Relaxed structures from a DFT study of the reaction Si-N + HBr → Si-Br + H-N of one molecule with one Si-N bond in hydrogenated amorphous silicon carbonitride (SiCN:H) with 39% H (modelled as Si36N22C28H54)

They can include metastable forms, forms that only their symmetry keeps from distorting, and reference structures, such as a clean host or a free molecule. Many lattices were held, and may come from another functional. Learned potentials proposed many of the starting structures, and made any amorphous part.

A cell of the film with the gas or its products, at a minimum along the reaction's path (1 Br, 28 C, 55 H, 22 N and 36 Si atoms), relaxed in r2SCAN+rVV10:
142
Lattice="11.5693 0.2679 -0.4327 0.2692 11.4984 0.0281 -0.4302 0.0328 11.6362" pbc="T T T"
H 5.541 7.865 -0.181
C 7.851 11.027 0.098
H 8.169 3.338 0.164
Si 8.782 0.956 0.292
C 5.386 6.892 0.299
N 4.93 2.957 0.366
H 0.37 3.452 0.543
H 0.518 5.346 0.665
H 11.425 8.438 0.733
H 3.558 9.731 0.671
C 0.163 2.408 0.768
C 7.957 2.556 0.911
Si 3.406 3.669 0.929
H 10.989 2.727 1.13
Si 3.691 6.784 1.055
H 6.166 6.762 1.057
C 0.732 8.83 1.118
H 4.756 10.807 1.097
C 5.034 0.241 1.231
Si 1.747 1.507 1.182
Si 0.338 10.655 1.184
C 10.15 0.281 1.532
Si 6.255 3.077 1.519
H 10.686 1.186 1.849
H 8.564 2.907 1.765
Si 6.962 11.005 1.8
N 1.768 11.416 1.834
H 6.385 4.506 1.868
C 3.378 5.189 1.943
C 2.892 2.401 2.264
H 4.09 8.905 2.283
H 4.303 5.035 2.527
H 11.572 6.844 2.49
C 3.489 8.008 2.474
Si 4.312 1.247 2.595
Br 9.227 5.303 2.674
Si 1.673 8.422 2.693
N 7.772 0.354 2.94
N 6.275 9.768 2.854
N 5.717 2.213 2.964
H 6.839 8.948 3.084
Si 9.663 11.248 3.203
H 9.631 9.766 3.301
Si 2.157 5.478 3.419
C 0.949 6.879 3.388
Si 2.127 11.303 3.504
H 5.673 6.746 3.644
N 1.477 9.751 3.811
Si 2.096 2.644 3.91
H 10.033 3.272 3.918
N 1.178 4.113 3.938
C 3.925 11.567 3.932
Si 6.871 1.424 3.978
H 7.769 3.521 3.973
Si 4.337 7.295 4.021
N 1.042 1.242 4.128
Si 5.349 10.358 4.245
H 0.728 7.03 4.455
N 7.805 2.714 4.617
N 3.385 5.885 4.638
H 1.28 9.435 4.748
N 10.499 3.121 4.842
N 10.518 11.725 4.783
Si 11.399 1.522 4.886
H 10.91 5.852 4.881
H 5.476 4.346 5.026
C 5.915 0.379 5.171
H 9.513 8.605 5.239
C 4.755 8.778 5.168
Si 0.069 4.324 5.273
C 3.225 2.742 5.448
Si 4.159 1.038 5.463
Si 4.083 4.505 5.512
H 8.645 5.536 5.558
H 3.864 9.053 5.751
Si 8.858 3.111 5.882
H 5.516 8.44 5.89
H 8.318 9.753 5.864
H 6.508 0.217 6.078
C 9.3 9.303 6.056
H 1.501 10.123 6.225
Si 10.632 10.598 6.217
H 0.766 8.497 6.289
C 8.67 4.867 6.425
N 0.935 4.152 6.747
N 0.67 1.457 6.8
C 0.767 9.495 6.751
N 3.765 0.245 6.934
Si 1.915 2.736 6.883
H 1.413 5.009 7.026
H 7.718 4.965 6.963
H 9.232 8.725 6.983
H 4.372 10.78 6.964
H 9.475 5.177 7.101
N 4.05 4.904 7.196
N 8.501 2.107 7.262
H 4.166 5.876 7.464
H 7.669 2.617 7.599
C 10.603 11.46 7.909
H 5.491 2.869 7.988
H 7.148 10.948 7.968
H 2.87 8.62 8.284
Si 0.297 0.809 8.356
Si 8.783 0.854 8.441
Si 4.306 3.692 8.4
Si 1.644 9.469 8.399
Si 3.28 0.73 8.498
C 2.809 2.565 8.493
N 7.734 11.259 8.739
H 0.599 6.091 8.784
H 11.194 4.959 8.856
C 2.022 11.233 8.879
H 9.274 8.557 9.179
H 5.556 1.053 9.325
H 10.749 6.609 9.36
Si 10.891 10.302 9.44
N 0.165 2.132 9.531
C 0.019 5.663 9.607
H 4.628 4.358 9.676
N 0.608 8.842 9.669
C 4.649 0.639 9.772
H 6.646 9.195 9.852
C 9.396 9.306 9.977
H 5.147 11.079 9.998
H 8.496 2.595 10.082
Si 1.766 2.654 10.059
Si 7.758 10.154 10.12
C 8.979 1.61 10.174
Si 10.778 1.79 10.446
H 3.564 9.425 10.616
Si 1.888 11.227 10.715
H 9.662 8.74 10.877
N 1.987 4.034 11.114
Si 1.034 5.493 11.149
C 0.029 11.244 11.084
H 5.091 6.146 11.175
Si 1.364 8.477 11.233
C 2.289 1.334 11.257
C 2.747 9.691 11.296
H 6.595 11.61 11.258
Si 4.126 1.344 11.432
N 2.009 6.893 11.438

A cell of the film with the gas or its products, at a minimum along the reaction's path (1 Br, 28 C, 55 H, 22 N and 36 Si atoms), relaxed in r2SCAN+rVV10:
142
Lattice="11.5693 0.2679 -0.4327 0.2692 11.4984 0.0281 -0.4302 0.0328 11.6362" pbc="T T T"
H 0.356 5.461 0.172
C 5.413 6.972 0.178
C 7.911 11.047 0.2
N 4.991 3.006 0.332
H 8.314 3.418 0.296
Si 8.816 1.002 0.354
H 0.397 3.491 0.511
H 3.607 9.815 0.566
C 0.181 2.45 0.749
H 11.475 8.485 0.696
Si 3.444 3.715 0.858
H 6.199 6.888 0.937
C 8.029 2.625 1.006
Si 3.733 6.841 0.959
Si 1.777 1.539 1.127
C 0.77 8.888 1.075
H 4.819 10.857 1.078
C 5.079 0.305 1.187
H 11.055 2.757 1.155
Si 0.355 10.705 1.165
Si 6.286 3.125 1.522
C 10.182 0.323 1.56
C 3.452 5.247 1.837
Si 6.992 11.104 1.849
N 1.806 11.445 1.782
H 10.721 1.22 1.899
H 8.589 2.872 1.926
H 6.431 4.565 1.868
C 2.943 2.432 2.183
H 4.132 8.961 2.207
H 4.367 5.106 2.439
C 3.541 8.055 2.388
Si 4.348 1.297 2.553
Si 1.729 8.467 2.626
H 0.063 6.644 2.71
N 6.324 9.846 2.872
N 7.786 0.491 3.001
N 5.74 2.284 2.977
H 6.93 9.065 3.125
C 0.978 6.905 3.25
Si 9.655 11.311 3.218
Si 2.202 5.512 3.265
H 9.538 9.825 3.265
Si 2.177 11.325 3.454
H 5.694 6.789 3.604
N 1.229 4.138 3.66
C 3.693 0.107 3.839
Si 2.116 2.659 3.803
N 1.552 9.763 3.775
Si 4.348 7.34 3.952
N 1.119 1.225 4.092
Si 6.854 1.514 4.066
Si 5.354 10.407 4.238
N 10.611 3.072 4.26
H 10.682 5.691 4.324
H 0.707 7.001 4.311
H 9.607 3.135 4.436
H 7.386 3.704 4.418
N 3.365 5.946 4.526
N 10.223 0.266 4.719
Si 11.353 1.591 4.736
H 1.425 9.435 4.721
N 7.638 2.849 4.923
Si -0.021 4.234 4.87
H 5.378 4.39 4.975
C 4.751 8.81 5.123
C 5.881 0.412 5.188
H 9.397 8.701 5.254
Si 4.111 1.09 5.414
C 3.178 2.789 5.372
Si 3.988 4.558 5.44
H 3.855 9.067 5.708
H 5.506 8.458 5.845
H 8.209 9.886 5.817
C 9.176 9.421 6.047
H 6.45 0.207 6.098
H 0.626 8.591 6.24
H 1.34 10.231 6.158
Si 10.53 10.697 6.209
N 0.847 4.229 6.383
H 1.382 5.085 6.536
Si 8.039 3.211 6.575
H 9.884 4.808 6.622
N 0.555 1.532 6.723
Si 1.787 2.816 6.749
C 0.656 9.58 6.72
N 3.657 0.298 6.864
H 10.521 3.195 6.926
H 4.234 10.824 6.908
H 9.066 8.867 6.986
C 9.671 3.844 7.087
N 3.804 4.986 7.105
Br 7.024 5.208 7.14
H 4.068 5.935 7.356
H 6.709 1.563 7.481
N 7.687 1.845 7.521
H 5.257 2.892 7.733
C 10.468 11.563 7.912
H 9.579 4.031 8.163
H 2.828 8.721 8.182
H 7.084 10.716 8.18
Si 0.203 0.895 8.297
Si 4.165 3.75 8.261
Si 1.591 9.55 8.328
Si 3.189 0.826 8.418
C 2.67 2.648 8.389
H 1.351 6.086 8.525
Si 8.563 0.787 8.585
H 11.301 6.766 8.664
H 0.141 4.809 8.752
C 1.942 11.314 8.813
N 7.686 11.035 8.932
H 5.501 1.205 9.223
C 0.523 5.747 9.161
H 9.291 8.561 9.209
Si 10.865 10.357 9.429
N 0.115 2.185 9.524
H 4.601 4.349 9.537
N 0.596 8.915 9.625
C 4.615 0.747 9.67
H 5.159 11.19 9.849
Si 1.727 2.707 10.004
C 9.468 9.255 10.048
H 8.415 2.602 10.133
C 8.93 1.635 10.23
H 6.726 8.996 10.214
Si 7.809 10.01 10.333
Si 10.745 1.832 10.438
H 3.554 9.505 10.495
Si 1.867 11.294 10.65
Si 1.118 5.57 10.9
H 9.868 8.638 10.855
N 2.011 4.083 11.057
H 5.136 6.213 11.071
C 0.014 11.298 11.066
C 2.303 1.39 11.191
Si 1.382 8.547 11.174
C 2.76 9.765 11.206
H 5.108 7.969 11.312
H 6.656 11.56 11.282
Si 4.151 1.399 11.373
N 2.031 6.96 11.373

A cell of the film after the reaction (1 Br, 28 C, 55 H, 22 N and 36 Si atoms), relaxed in r2SCAN+rVV10:
142
Lattice="11.5693 0.2679 -0.4327 0.2692 11.4984 0.0281 -0.4302 0.0328 11.6362" pbc="T T T"
H 0.357 5.462 0.18
C 5.414 6.973 0.175
C 7.912 11.048 0.199
N 4.988 3.006 0.331
H 8.313 3.42 0.295
Si 8.816 1.003 0.354
H 0.394 3.49 0.51
H 3.606 9.816 0.564
C 0.179 2.449 0.748
H 11.477 8.484 0.697
Si 3.441 3.714 0.858
H 6.2 6.865 0.931
C 8.028 2.626 1.004
Si 3.735 6.84 0.957
Si 1.775 1.539 1.126
C 0.77 8.888 1.074
H 4.819 10.856 1.078
C 5.079 0.306 1.187
H 11.053 2.755 1.154
Si 0.353 10.704 1.164
Si 6.284 3.126 1.52
C 10.181 0.322 1.56
C 3.452 5.246 1.836
Si 6.992 11.106 1.847
N 1.804 11.445 1.781
H 10.722 1.217 1.901
H 8.586 2.873 1.926
H 6.429 4.566 1.865
C 2.941 2.431 2.182
H 4.135 8.959 2.206
H 4.366 5.104 2.438
C 3.544 8.053 2.387
Si 4.347 1.298 2.552
Si 1.732 8.467 2.624
H 0.065 6.644 2.708
N 6.325 9.848 2.871
N 7.786 0.495 2.999
N 5.738 2.286 2.976
H 6.934 9.07 3.126
C 0.979 6.905 3.249
Si 9.653 11.312 3.217
Si 2.202 5.511 3.264
H 9.532 9.826 3.267
Si 2.178 11.325 3.452
H 5.696 6.787 3.605
N 1.229 4.138 3.661
C 3.693 0.108 3.838
Si 2.115 2.659 3.803
N 1.558 9.761 3.776
Si 4.35 7.339 3.952
N 1.118 1.225 4.091
Si 6.853 1.516 4.064
Si 5.355 10.409 4.237
N 10.61 3.073 4.262
H 10.681 5.691 4.322
H 0.708 7.003 4.309
H 9.605 3.136 4.435
H 7.377 3.709 4.422
N 3.366 5.945 4.526
N 10.22 0.267 4.718
Si 11.352 1.591 4.735
H 1.478 9.425 4.725
N 7.636 2.853 4.922
Si -0.021 4.235 4.872
H 5.378 4.39 4.98
C 4.755 8.81 5.123
C 5.881 0.413 5.186
H 9.392 8.695 5.264
Si 4.112 1.09 5.415
C 3.178 2.788 5.372
Si 3.987 4.558 5.442
H 3.863 9.068 5.714
H 5.514 8.456 5.839
H 8.206 9.889 5.811
C 9.17 9.424 6.05
H 6.451 0.213 6.097
H 0.623 8.597 6.231
H 1.33 10.238 6.153
Si 10.528 10.698 6.207
N 0.847 4.23 6.384
H 1.383 5.086 6.534
Si 8.037 3.212 6.575
H 9.885 4.809 6.632
N 0.555 1.531 6.722
Si 1.787 2.816 6.749
C 0.653 9.582 6.717
N 3.666 0.298 6.866
H 10.52 3.194 6.93
H 4.273 10.834 6.92
H 9.056 8.879 6.993
C 9.67 3.842 7.09
N 3.802 4.987 7.106
Br 7.024 5.208 7.153
H 4.058 5.939 7.357
H 6.706 1.569 7.495
N 7.687 1.844 7.519
H 5.255 2.897 7.74
C 10.466 11.562 7.911
H 9.573 4.023 8.168
H 2.829 8.723 8.178
H 7.149 10.663 8.156
Si 0.203 0.894 8.296
Si 4.162 3.754 8.265
Si 1.591 9.55 8.325
Si 3.189 0.826 8.418
C 2.668 2.648 8.389
H 1.34 6.071 8.524
Si 8.563 0.788 8.585
H 11.299 6.777 8.672
H 0.114 4.812 8.766
C 1.941 11.314 8.811
N 7.684 11.037 8.935
H 5.498 1.21 9.221
C 0.511 5.747 9.167
H 9.286 8.556 9.206
Si 10.864 10.354 9.427
N 0.112 2.184 9.524
H 4.591 4.354 9.542
N 0.598 8.915 9.623
C 4.614 0.748 9.67
H 5.165 11.193 9.844
Si 1.724 2.706 10.004
C 9.468 9.248 10.046
H 8.415 2.604 10.133
C 8.928 1.636 10.23
H 6.729 8.995 10.217
Si 7.811 10.009 10.336
Si 10.744 1.83 10.438
H 3.554 9.506 10.494
Si 1.866 11.293 10.649
H 9.87 8.627 10.848
Si 1.116 5.57 10.903
N 2.009 4.082 11.056
H 5.129 6.229 11.05
C 0.012 11.296 11.065
C 2.301 1.39 11.19
Si 1.383 8.547 11.172
C 2.76 9.765 11.204
H 5.116 7.979 11.331
H 6.658 11.561 11.279
Si 4.149 1.399 11.372
N 2.032 6.959 11.371
